Relaxed crystal structures

TiVN (P31m), relaxed in r2SCAN:
{"group": "P31m", "cell": {"a": 5.02, "c": 4.606}, "sites": [["Ti", "3c", 0.3361, 0, 0.25], ["V", "3c", 0.6619, 0, 0.7563], ["N", "1a", 0, 0, 0.9917], ["N", "2b", "1/3", "2/3", 0.5147]]}
